Relaxed structures: P-6m2 InSe(0001) on R-3m NaInSe2(01-12)

2 cells of InSe(0001) on 1 of NaInSe2(01-12), with [1-210] along [2-1-10]; the film is strained by +4.3% and −1.1% in the plane and −1.0% along its normal. The learned potential PET-MAD placed the film on the substrate, for up to three pairs of terminations. DFT then relaxed up to 6 Å on each side of the interface, with the rest of the substrate held and the rest of the film rigid, and the same atoms of each slab alone.

The interface (23 In, 7 Na and 30 Se atoms), relaxed in r2SCAN+rVV10:
60
Lattice="3.9795 0 0 0 7.27 0 0 0 69.12" pbc="T T F"
Se 0.026 5.424 6.659
In 2.011 4.713 8.221
Na 0.008 0.602 8.266
Se 3.974 3.268 9.702
Se 1.995 6.663 10.066
Na 1.991 1.908 11.505
In 0.002 5.431 11.531
Se 1.99 4.356 13.101
Se 0 0.382 13.213
Na 0 2.913 14.792
In 1.99 6.548 14.792
Se 0 5.445 16.37
Se 1.99 1.471 16.483
In 0 0.367 18.062
Na 1.99 4.003 18.062
Se 1.99 6.534 19.64
Se 0 2.56 19.753
In 1.99 1.457 21.331
Na 0 5.092 21.331
Se 0 0.353 22.91
Se 1.99 3.65 23.022
In 3.977 2.567 24.595
Na 1.991 6.105 24.61
Se 1.985 1.344 26.064
Se 0.008 4.762 26.396
Na 3.973 0.112 27.924
In 1.966 3.329 27.871
Se 3.951 2.613 29.418
Se 3.936 5.279 32.099
Se 1.948 1.578 32.164
In 1.946 3.998 33.322
In 3.937 0.352 33.398
In 1.945 3.99 36.132
In 3.934 0.347 36.165
Se 1.945 1.604 37.374
Se 3.934 5.239 37.374
Se 3.941 0.359 40.486
Se 1.951 3.994 40.486
In 3.941 2.743 41.718
In 1.951 6.378 41.718
In 3.941 2.752 44.507
In 1.951 6.387 44.507
Se 3.941 0.367 45.738
Se 1.951 4.002 45.738
Se 1.945 1.596 48.849
Se 3.935 5.231 48.849
In 3.934 0.341 50.08
In 1.945 3.976 50.08
In 3.935 0.351 52.868
In 1.945 3.986 52.868
Se 1.945 1.604 54.1
Se 3.934 5.239 54.1
Se 3.941 0.359 57.212
Se 1.951 3.994 57.212
In 3.941 2.743 58.444
In 1.951 6.378 58.444
In 3.949 2.749 61.234
In 1.96 6.384 61.234
Se 3.949 0.365 62.469
Se 1.959 4 62.469

The slab of R-3m NaInSe2(01-12) alone (7 In, 7 Na and 14 Se atoms), relaxed in r2SCAN+rVV10:
28
Lattice="3.9795 0 0 0 7.27 0 0 0 35.84" pbc="T T F"
Se 0.026 5.424 6.518
Na 0.008 0.602 8.125
In 2.011 4.713 8.08
Se 3.974 3.268 9.561
Se 1.995 6.663 9.925
Na 1.991 1.908 11.364
In 0.002 5.431 11.39
Se 1.99 4.356 12.959
Se 0 0.382 13.072
Na 0 2.913 14.65
In 1.99 6.548 14.65
Se 0 5.445 16.229
Se 1.99 1.471 16.342
In 0 0.367 17.92
Na 1.99 4.003 17.92
Se 1.99 6.534 19.499
Se 0 2.56 19.611
In 1.99 1.457 21.19
Na 0 5.092 21.19
Se 0 0.353 22.768
Se 1.99 3.65 22.881
In 0 2.571 24.453
Na 1.99 6.092 24.482
Se 1.989 1.337 25.924
Se 3.978 4.732 26.282
Na 3.979 0.127 27.744
In 1.99 3.289 27.765
Se 0 2.597 29.325

The strained slab of P-6m2 InSe(0001) alone (16 In and 16 Se atoms), relaxed in r2SCAN+rVV10:
32
Lattice="3.9795 0 0 0 7.27 0 0 0 44.8" pbc="T T F"
Se 1.946 1.61 7.221
Se 3.936 5.245 7.221
In 3.935 0.357 8.455
In 1.946 3.992 8.455
In 3.931 0.343 11.254
In 1.942 3.978 11.254
Se 1.941 1.6 12.485
Se 3.931 5.235 12.485
Se 3.937 0.355 15.597
Se 1.948 3.99 15.597
In 3.937 2.738 16.829
In 1.947 6.373 16.829
In 3.937 2.747 19.617
In 1.948 6.383 19.617
Se 3.937 0.362 20.849
Se 1.947 3.997 20.849
Se 1.941 1.591 23.959
Se 3.931 5.226 23.959
In 3.931 0.337 25.19
In 1.941 3.972 25.19
In 3.931 0.346 27.979
In 1.942 3.982 27.979
Se 1.941 1.6 29.211
Se 3.931 5.235 29.211
Se 3.937 0.355 32.323
Se 1.948 3.99 32.323
In 3.937 2.738 33.554
In 1.947 6.373 33.554
In 3.946 2.745 36.345
In 1.956 6.38 36.345
Se 3.945 0.36 37.579
Se 1.955 3.995 37.579
